Relaxed crystal structures

GdZnAsO (P4/nmm), relaxed in r2SCAN:
{"group": "P4/nmm", "origin": 2, "cell": {"a": 3.967, "c": 8.918}, "sites": [["Gd", "2c", 0.25, 0.25, 0.3738], ["Zn", "2a", 0.75, 0.25, 0], ["As", "2c", 0.25, 0.25, 0.8219], ["O", "2b", 0.75, 0.25, 0.5]]}

ThZnSnO (P4/nmm), relaxed in r2SCAN:
{"group": "P4/nmm", "origin": 2, "cell": {"a": 4.15, "c": 9.108}, "sites": [["Th", "2c", 0.25, 0.25, 0.3603], ["Zn", "2a", 0.75, 0.25, 0], ["Sn", "2c", 0.25, 0.25, 0.8106], ["O", "2b", 0.75, 0.25, 0.5]]}

PaPdPtZn (P4/nmm), relaxed in r2SCAN:
{"group": "P4/nmm", "origin": 2, "cell": {"a": 4.73, "c": 6.643}, "sites": [["Pa", "2c", 0.25, 0.25, 0.26], ["Zn", "2c", 0.25, 0.25, 0.7625], ["Pd", "2a", 0.75, 0.25, 0], ["Pt", "2b", 0.75, 0.25, 0.5]]}

ThRhIrZn (P4/nmm), relaxed in r2SCAN:
{"group": "P4/nmm", "origin": 2, "cell": {"a": 4.801, "c": 6.371}, "sites": [["Th", "2c", 0.25, 0.25, 0.2442], ["Zn", "2c", 0.25, 0.25, 0.7391], ["Rh", "2a", 0.75, 0.25, 0], ["Ir", "2b", 0.75, 0.25, 0.5]]}

LuZrIrZn (P4/nmm), relaxed in r2SCAN:
{"group": "P4/nmm", "origin": 2, "cell": {"a": 4.736, "c": 6.797}, "sites": [["Ir", "2c", 0.25, 0.25, 0.2865], ["Zn", "2c", 0.25, 0.25, 0.7378], ["Lu", "2a", 0.75, 0.25, 0], ["Zr", "2b", 0.75, 0.25, 0.5]]}

LuZrOsZn (P4/nmm), relaxed in r2SCAN:
{"group": "P4/nmm", "origin": 2, "cell": {"a": 4.713, "c": 6.743}, "sites": [["Os", "2c", 0.25, 0.25, 0.2752], ["Zn", "2c", 0.25, 0.25, 0.7398], ["Lu", "2a", 0.75, 0.25, 0], ["Zr", "2b", 0.75, 0.25, 0.5]]}

LuScIrZn (P4/nmm), relaxed in r2SCAN:
{"group": "P4/nmm", "origin": 2, "cell": {"a": 4.698, "c": 6.649}, "sites": [["Ir", "2c", 0.25, 0.25, 0.2642], ["Zn", "2c", 0.25, 0.25, 0.7307], ["Lu", "2a", 0.75, 0.25, 0], ["Sc", "2b", 0.75, 0.25, 0.5]]}

LuScPtZn (P4/nmm), relaxed in r2SCAN:
{"group": "P4/nmm", "origin": 2, "cell": {"a": 4.754, "c": 6.733}, "sites": [["Pt", "2c", 0.25, 0.25, 0.2689], ["Zn", "2c", 0.25, 0.25, 0.7319], ["Lu", "2a", 0.75, 0.25, 0], ["Sc", "2b", 0.75, 0.25, 0.5]]}

HfZrAuZn (P4/nmm), relaxed in r2SCAN:
{"group": "P4/nmm", "origin": 2, "cell": {"a": 4.821, "c": 6.63}, "sites": [["Au", "2c", 0.25, 0.25, 0.2945], ["Zn", "2c", 0.25, 0.25, 0.7501], ["Zr", "2a", 0.75, 0.25, 0], ["Hf", "2b", 0.75, 0.25, 0.5]]}

LuZrRhZn (P4/nmm), relaxed in r2SCAN:
{"group": "P4/nmm", "origin": 2, "cell": {"a": 4.739, "c": 6.82}, "sites": [["Rh", "2c", 0.25, 0.25, 0.2948], ["Zn", "2c", 0.25, 0.25, 0.7375], ["Lu", "2a", 0.75, 0.25, 0], ["Zr", "2b", 0.75, 0.25, 0.5]]}

LuHfIrZn (P4/nmm), relaxed in r2SCAN:
{"group": "P4/nmm", "origin": 2, "cell": {"a": 4.694, "c": 6.817}, "sites": [["Ir", "2c", 0.25, 0.25, 0.2893], ["Zn", "2c", 0.25, 0.25, 0.7349], ["Lu", "2a", 0.75, 0.25, 0], ["Hf", "2b", 0.75, 0.25, 0.5]]}
